Relaxed structures from a DFT study of an O vacancy near the interface of SiO2 on Si0.5Ge0.5(001) strained to Si

They can include metastable forms and reference structures, such as a clean host or a free molecule. Learned potentials proposed many of the starting structures, and made any amorphous part.

A periodic cell (Ge88H12O137Si178, charge -2), relaxed in HSE06:
415
Lattice="10.8886 10.8886 0 -10.8886 10.8886 0 0.5626 0.159 30.5215" pbc="T T T"
O -8.047 8.14 0.166
O -2.506 2.646 0.332
O 2.981 8.271 0.344
O -2.509 13.513 0.296
Ge -0.248 7.047 0.435
Si -1.791 8.911 0.45
Si 1.684 17.95 0.631
Si -3.503 7.29 0.701
Si -6.975 9.295 0.682
Si 4.09 9.416 0.724
Si 1.306 11.981 0.697
Si -9.547 12.088 0.711
Si 4.339 15.018 0.669
Si -6.5 15.194 0.724
Si -1.439 3.832 0.755
Si -3.593 12.36 0.775
Si 7.275 12.44 0.809
Si -3.338 18.225 0.819
Si -1.737 20.01 0.772
Si -1.424 14.622 0.853
Si 1.817 7.579 1.329
Si -2.422 5.599 1.948
Si 2.784 16.273 1.928
Ge -5.3 8.178 1.967
Ge 5.723 8.246 2.035
Si -2.518 10.641 2.009
Ge -5.179 13.672 2.039
Si -2.539 16.345 2.027
Ge 0.137 19.119 1.993
Ge 0.205 2.757 2.081
Si 2.886 5.567 2.084
Si -8.102 10.842 2.052
Si 8.323 10.845 2.148
Si 2.855 10.858 2.069
Ge 0.151 13.456 2.146
Ge 5.727 13.718 2.079
Ge -1.028 7.098 3.241
Si 1.655 9.175 3.23
Si -3.801 4.244 3.419
Si 1.57 4.153 3.44
Ge -6.686 12.282 3.369
Ge 4.233 12.302 3.392
Si 1.536 14.914 3.409
Ge 4.19 17.635 3.356
Ge -1.182 1.365 3.492
Ge 4.406 6.761 3.472
Si -9.4 9.527 3.477
Si -3.962 9.485 3.462
Si 6.969 9.572 3.547
Ge -1.21 12.006 3.481
Si -3.808 14.959 3.478
Ge -1.155 17.662 3.456
Ge 0.105 5.516 4.746
Ge 0.22 10.533 4.724
Si -2.546 2.811 4.812
Si -2.592 8.1 4.815
Si 3.008 8.14 4.834
Si -8.017 8.152 4.787
Ge -5.325 10.868 4.811
Si -2.495 13.535 4.819
Si 2.881 13.618 4.832
Si -7.997 13.671 4.812
Ge 5.568 16.285 4.836
Si -2.531 19.073 4.846
Ge -10.736 10.856 4.912
Ge 5.569 10.913 4.884
Ge 0.19 16.244 4.859
Ge -5.179 16.251 4.91
Ge 1.541 12.095 6.12
Si -1.202 4.13 6.2
Ge -3.949 6.804 6.25
Ge 1.592 6.77 6.195
Si -1.271 9.426 6.222
Si -6.709 9.513 6.205
Ge -3.9 12.225 6.227
Ge -9.321 12.276 6.242
Ge 7.018 12.303 6.228
Si -1.198 14.886 6.235
Si 4.194 14.961 6.247
Ge 1.576 17.664 6.24
Si 4.229 9.52 6.265
Si -6.652 14.959 6.252
Ge -3.823 17.68 6.286
Si -1.237 20.403 6.282
Ge 0.154 2.778 7.632
Si -2.579 5.402 7.615
Si 2.895 5.406 7.647
Ge 0.174 8.146 7.611
Ge -5.335 8.194 7.645
Si -8.021 10.847 7.626
Si -2.552 10.826 7.62
Si 2.869 10.829 7.639
Ge 0.191 13.523 7.6
Ge -5.265 13.625 7.644
Ge 5.61 13.656 7.644
Si -2.513 16.242 7.647
Ge 0.169 19.053 7.641
Ge 5.63 8.191 7.655
Si 8.313 10.875 7.653
Si 2.884 16.284 7.67
Si 1.567 4.065 9.046
Ge -1.22 6.762 9.018
Si -3.916 9.519 9.027
Si 1.526 9.497 9.032
Ge -6.679 12.235 9.016
Ge 4.204 12.246 9.007
Si 1.556 14.899 9.017
Ge -1.199 17.641 9.044
Si 1.538 20.403 9.04
Ge 4.221 6.804 9.063
Si 6.988 9.538 9.061
Ge -1.247 12.216 9.059
Ge 9.653 12.263 9.059
Si -3.876 14.952 9.054
Si 7.004 14.975 9.052
Ge 4.19 17.697 9.087
Ge 0.166 5.378 10.443
Si -2.575 8.155 10.391
Ge -5.303 10.872 10.436
Ge 5.573 10.883 10.442
Si -7.986 13.62 10.442
Si 2.903 13.617 10.446
Ge 0.181 16.232 10.439
Si -2.565 19.041 10.404
Si 2.861 8.199 10.458
Ge 0.157 10.822 10.459
Si -2.567 13.626 10.479
Si 8.309 13.642 10.481
Ge -5.259 16.292 10.456
Ge 5.621 16.302 10.463
Si 2.845 19.088 10.479
Ge 0.156 21.732 10.453
Si -1.279 9.476 11.804
Si 9.621 9.479 11.805
Si -6.708 9.571 11.847
Si 4.175 9.573 11.846
Ge -9.309 12.23 11.847
Ge 1.575 12.223 11.844
Si -1.216 4.071 11.873
Ge -3.868 6.803 11.867
Ge 1.551 6.767 11.854
Ge -3.959 12.275 11.88
Ge 6.926 12.28 11.883
Si -6.652 14.957 11.851
Si -1.216 14.952 11.875
Si 4.234 14.959 11.853
Ge 1.546 17.639 11.861
Ge -3.869 17.687 11.867
Ge 0.188 2.719 13.244
Ge 0.075 8.115 13.21
Ge -5.303 8.236 13.19
Ge 5.584 8.236 13.186
Si -2.645 10.793 13.175
Si 8.245 10.791 13.172
Ge 0.189 13.602 13.245
Ge 0.07 18.994 13.213
Si -2.534 5.41 13.287
Si 2.93 5.4 13.254
Si -8.009 10.88 13.321
Si 2.877 10.88 13.325
Si -2.534 16.295 13.289
Si 2.931 16.283 13.264
Ge -5.324 13.679 13.366
Ge 5.56 13.679 13.37
Ge -1.268 12.136 14.503
Ge 9.625 12.133 14.499
Si 1.469 20.327 14.549
Si 1.598 4.063 14.636
Ge 4.267 6.851 14.624
Si 1.465 9.446 14.555
Si 1.599 14.94 14.642
Ge 4.268 17.739 14.626
Si -3.971 9.533 14.653
Si 6.92 9.527 14.652
Si -3.865 15.032 14.735
Si 7.025 15.031 14.731
Ge -1.246 6.782 14.762
Ge -6.716 12.287 14.82
Ge 4.17 12.285 14.827
Ge -1.253 17.667 14.769
Si 0.054 10.721 15.866
Si 8.382 13.542 15.948
Si 0.057 21.603 15.862
Si 2.802 8.169 15.972
Si -2.51 13.544 15.956
Si 2.801 19.054 15.974
Ge 0.256 5.381 16.072
Ge -5.068 5.71 16.115
Ge 5.823 5.717 16.119
Si -2.641 8.234 16.079
Si 8.241 8.226 16.09
Ge 0.252 16.259 16.069
Si 3.018 2.996 16.211
Ge -5.26 10.884 16.162
Ge 5.633 10.88 16.16
Si 3.009 13.874 16.228
O -9.806 11.748 16.609
O 1.076 11.758 16.613
Si -0.802 3.607 17.22
Si -0.807 14.496 17.234
Si 4.231 4.605 17.349
Si -6.905 9.613 17.346
Si 3.986 9.613 17.345
Si 1.83 6.578 17.392
Si 9.43 9.745 17.35
Si -1.46 9.751 17.352
Si -3.57 12.057 17.41
Si 7.326 12.056 17.404
Si 4.23 15.488 17.351
Si 1.826 17.456 17.386
Si 0.81 2.008 17.716
O 2.3 2.657 17.701
Si 0.799 12.89 17.736
O 2.291 13.541 17.721
Ge -3.96 7.188 17.778
Ge 6.924 7.185 17.802
O 3.07 5.636 17.906
O -2.469 10.937 17.903
O 8.426 10.936 17.899
O 3.069 16.521 17.905
H -7.813 10.573 18.029
H 3.077 10.579 18.02
H -1.236 4.008 18.57
O -5.873 14.859 18.627
H -1.251 14.912 18.577
O 5.021 14.861 18.629
O 1.106 7.205 18.712
O -0.892 8.954 18.67
O -4.075 12.907 18.711
O 6.819 12.91 18.7
O 1.087 18.068 18.702
O -0.897 19.833 18.67
Si -5.567 8.569 18.891
Si 5.31 8.57 18.903
O 0.35 1.265 19.074
O 0.33 12.122 19.08
O -3.335 4.485 19.413
Si -0.254 7.674 19.435
Si -4.573 14.289 19.385
Si 6.333 14.297 19.371
O -3.352 15.364 19.445
Si -0.26 18.553 19.437
O -1.292 6.418 19.463
O -1.31 17.309 19.503
Si -2.874 6.037 19.642
O -4.97 9.858 19.738
O 5.904 9.863 19.745
Si -2.89 16.916 19.683
O -6.178 7.56 20.038
O 4.696 7.566 20.052
Si 0.038 1.263 20.65
Si 0.038 12.146 20.663
O 0.136 8.16 20.927
O -5.06 13.982 20.878
O 5.87 14 20.873
O 0.167 19.05 20.915
O -1.552 12.111 21.024
O 9.332 12.074 20.979
O 0.651 2.619 21.246
O -3.148 6.353 21.221
Si -5.267 10.425 21.229
Si 5.628 10.425 21.242
O -10.183 10.797 21.25
O 0.694 13.503 21.207
O 0.68 10.787 21.284
O -6.275 11.682 21.293
O 4.656 11.707 21.32
O -3.163 17.207 21.271
O 3.238 2.985 21.523
O 3.282 13.9 21.526
Si -6.343 7.689 21.646
Si 4.523 7.703 21.66
Si -6.197 13.237 21.742
O -3.872 10.943 21.829
O 7.043 10.885 21.84
Si 4.737 13.267 21.75
O 1.585 4.983 21.948
Si -0.002 9.447 21.895
Si 0.049 20.343 21.874
O 3.004 7.303 22.032
O 1.585 15.869 21.955
O 3.03 18.171 22.021
Si 1.779 3.367 22.116
O -5.96 9.213 22.061
O 4.905 9.228 22.069
O -1.584 9.734 22.103
O 9.358 9.725 22.121
Si -2.317 11.174 22.117
Si 8.596 11.15 22.102
Si 1.806 14.252 22.096
O -5.375 6.685 22.443
O 5.494 6.707 22.463
Si -3.868 6.162 22.664
Si -3.911 17.019 22.701
Si 2.301 6.107 22.865
Si 2.331 16.982 22.864
O -3.877 4.614 23.149
O -3.976 15.47 23.175
O 0.674 9.158 23.32
O -5.709 13.421 23.272
O 5.245 13.469 23.273
O 0.787 20.062 23.271
O 8.748 11.875 23.524
O 1.557 2.849 23.624
O -2.178 11.86 23.563
O 1.571 13.701 23.589
O 3.476 16.152 23.643
O 3.452 5.309 23.668
O -3.192 7.074 23.816
O 1.281 6.713 23.947
O -3.232 17.871 23.896
O 1.352 17.615 23.973
Si -4.746 14.402 24.13
Si 6.24 14.44 24.11
H 2.003 14.116 24.34
H 1.94 3.305 24.378
Si 0.6 8.065 24.505
Si 0.636 18.979 24.456
O -0.904 18.642 24.69
O -0.91 7.716 24.878
O -3.716 13.472 24.948
O 7.257 13.498 24.93
Si -2.835 12.118 25.009
Si 8.136 12.139 24.987
Si 3.886 5.179 25.21
Si -2.399 7.251 25.221
O -5.632 15.219 25.206
O 5.363 15.287 25.174
Si 3.928 16.015 25.179
Si -2.328 18.149 25.209
O -3.753 10.833 25.409
O 7.211 10.861 25.408
O 4.111 6.638 25.845
O 1.347 8.637 25.793
O 2.775 15.075 25.827
O 4.007 17.477 25.838
O 1.259 19.567 25.802
O 2.662 4.366 25.888
O -2.409 5.803 25.953
O -1.61 12.357 26.034
O 9.398 12.351 25.969
O -2.167 16.769 26.046
O -3.023 8.415 26.173
O 7.965 8.435 26.156
O -5.528 8.856 26.209
O 5.453 8.903 26.252
H -8.132 10.642 26.338
H 2.794 10.629 26.34
Si -4.097 9.607 26.424
Si 6.899 9.629 26.424
O 0.725 13.638 26.596
O 0.673 2.918 26.808
Si -6.42 7.696 26.927
Si -8.817 9.492 26.939
Si 2.122 9.472 26.941
Si 4.562 7.73 26.954
Si -0.748 13.177 27.124
Si 2.018 14.454 27.113
Si -0.791 2.301 27.168
Si 1.94 3.83 27.243
O -1.766 3.574 27.41
Si -2.112 5.159 27.418
O -7.72 8.439 27.534
O -1.55 14.549 27.466
Si -1.916 16.131 27.514
O 3.247 8.456 27.558
O -4.13 10.292 27.892
O 6.959 10.281 27.906
O 3.052 13.468 27.863
O 5.114 15.084 27.939
O 3.029 2.875 27.956
O -0.899 6.022 28.032
O 1.067 10.003 28.043
O -5.581 15.121 28.008
O 1.567 5.116 28.141
O -5.593 6.877 28.054
O 5.424 6.913 28.061
O 1.622 15.673 28.081
O 1.057 20.914 28.076
O -0.683 16.944 28.208
O -3.451 5.33 28.289
O 5.357 12.386 28.308
O 10.292 12.103 28.362
O -0.489 12.167 28.358
O -5.682 12.441 28.419
O -3.274 16.318 28.356
Si 4.486 13.721 28.569
Si -6.408 13.87 28.645
Si 5.881 16.359 28.613
Si -4.851 16.423 28.661
Si 0.064 10.794 29.042
Si -4.832 11.196 29.042
Si 6.202 11.186 29.016
Si 0.329 5.7 29.079
Si 10.965 10.815 29.096
Si 0.588 16.412 29.076
O -1.176 9.855 29.483
O 9.889 9.758 29.704
H -3.35 7.145 29.835
O 1.415 17.575 29.826
O -0.149 4.327 29.852
O -5.818 10.229 29.882
O 5.218 10.22 29.851
H -3.1 18.172 29.915
O -3.685 11.858 29.954
O 7.284 11.875 29.975
O 4.331 14.031 30.149
O 0.002 15.328 30.103
H -8.258 12.923 30.169
H 2.481 12.921 30.152
O -6.586 14.259 30.204
O 5.644 16.276 30.211
O 5.805 5.489 30.266
O 0.832 11.139 30.424
O -10.03 11.274 30.425
